Relaxed surfaces of NbTi2Pt6 (Immm)

Miller indices refer to the conventional cell with roughly a = 8.3 Å, b = 8.4 Å, c = 3.9 Å. A slab's termination, or an adsorbate's site, needn't be the most stable one. Unless it was free, the lattice is the bulk crystal's, which may come from another functional.

A (010) slab (2 Nb, 12 Pt and 4 Ti atoms), relaxed in RPBE:
18
Lattice="3.8842 0 0 0 8.5612 0 0 0 21.9265" pbc="T T F"
Pt 0 2.836 7.407
Pt 0 5.725 7.407
Pt 0 0 7.454
Nb 1.942 4.281 8.797
Ti 1.942 1.43 8.873
Ti 1.942 7.131 8.873
Pt 0 0 10.247
Pt 0 2.847 10.229
Pt 0 5.714 10.229
Pt 1.942 1.433 11.698
Pt 1.942 4.281 11.68
Pt 1.942 7.128 11.698
Nb 0 0 13.13
Ti 0 2.851 13.054
Ti 0 5.71 13.054
Pt 1.942 1.445 14.52
Pt 1.942 4.281 14.472
Pt 1.942 7.116 14.52

A (010) slab with H added as an adsorbate (1 H, 4 Nb, 24 Pt and 8 Ti atoms), relaxed in RPBE with the first 18 atoms held:
37
Lattice="7.7684 0 0 0 8.5612 0 0 0 21.9265" pbc="T T F"
Pt 0 0 6.204
Pt 3.884 0 6.204
Pt 0 2.836 6.157
Pt 3.884 2.836 6.157
Pt 0 5.725 6.157
Pt 3.884 5.725 6.157
Nb 1.942 4.281 7.547
Nb 5.826 4.281 7.547
Ti 1.942 1.43 7.623
Ti 5.826 1.43 7.623
Ti 1.942 7.131 7.623
Ti 5.826 7.131 7.623
Pt 0 0 8.997
Pt 3.884 0 8.997
Pt 0 2.847 8.979
Pt 3.884 2.847 8.979
Pt 0 5.714 8.979
Pt 3.884 5.714 8.979
Pt 1.942 4.281 10.412
Pt 5.826 4.281 10.422
Pt 1.942 1.434 10.474
Pt 5.826 1.434 10.454
Pt 1.942 7.127 10.474
Pt 5.826 7.127 10.454
Ti 3.889 2.853 11.793
Ti 7.763 2.853 11.793
Ti 3.889 5.708 11.793
Ti 7.763 5.708 11.793
Nb 3.887 0 11.876
Nb 7.765 0 11.876
Pt 1.942 4.281 13.183
Pt 5.826 4.281 13.225
Pt 5.826 1.449 13.27
Pt 1.942 1.485 13.325
Pt 1.942 7.077 13.325
Pt 5.826 7.112 13.27
H 1.942 0 14.299

A (010) slab with H added as an adsorbate (1 H, 4 Nb, 24 Pt and 8 Ti atoms), relaxed in RPBE with the first 18 atoms held:
37
Lattice="7.7684 0 0 0 8.5612 0 0 0 21.9265" pbc="T T F"
Pt 0 0 6.204
Pt 3.884 0 6.204
Pt 0 2.836 6.157
Pt 3.884 2.836 6.157
Pt 0 5.725 6.157
Pt 3.884 5.725 6.157
Nb 1.942 4.281 7.547
Nb 5.826 4.281 7.547
Ti 1.942 1.43 7.623
Ti 5.826 1.43 7.623
Ti 1.942 7.131 7.623
Ti 5.826 7.131 7.623
Pt 0 0 8.997
Pt 3.884 0 8.997
Pt 0 2.847 8.979
Pt 3.884 2.847 8.979
Pt 0 5.714 8.979
Pt 3.884 5.714 8.979
Pt 1.942 4.284 10.433
Pt 5.826 4.28 10.435
Pt 1.942 7.118 10.448
Pt 1.942 1.439 10.51
Pt 5.826 1.438 10.454
Pt 5.826 7.125 10.454
Ti 3.886 2.856 11.798
Ti 7.766 2.856 11.798
Ti 0.011 5.712 11.798
Ti 3.873 5.712 11.798
Nb 3.889 8.56 11.88
Nb 7.763 8.56 11.88
Pt 1.942 4.292 13.237
Pt 5.826 4.29 13.23
Pt 5.826 1.441 13.263
Pt 1.942 1.461 13.283
Pt 1.942 7.104 13.267
Pt 5.826 7.101 13.278
H 1.942 1.53 14.875
